Relaxed surfaces of Co2ZnSe4 (P3m1)

Miller indices refer to the conventional cell with roughly a = 3.7 Å, c = 12.1 Å. A slab's termination, or an adsorbate's site, needn't be the most stable one. Unless it was free, the lattice is the bulk crystal's, which may come from another functional.

A (0001) slab (8 Co, 16 Se and 4 Zn atoms), relaxed in r2SCAN+rVV10 with the first 12 atoms held:
28
Lattice="6.322 0 0 0 7.2329 0 0 0 23.2004" pbc="T T F"
Se 4.212 0 10.273
Se 1.051 1.808 10.273
Se 4.212 3.616 10.273
Se 1.051 5.425 10.273
Co 6.316 0 11.44
Co 3.155 1.808 11.44
Co 6.316 3.616 11.44
Co 3.155 5.425 11.44
Se 2.094 0 12.627
Se 5.255 1.808 12.627
Se 2.094 3.616 12.627
Se 5.255 5.425 12.627
Se 2.068 0 6.993
Se 5.229 1.808 6.993
Se 2.068 3.616 6.993
Se 5.229 5.425 6.993
Co 4.145 0 7.93
Co 0.984 1.808 7.93
Co 4.145 3.616 7.93
Co 0.984 5.425 7.93
Zn 2.095 0 15.068
Zn 5.256 1.808 15.068
Zn 2.095 3.616 15.068
Zn 5.256 5.425 15.068
Se 4.192 0 16.206
Se 1.031 1.808 16.206
Se 4.192 3.616 16.206
Se 1.031 5.425 16.206
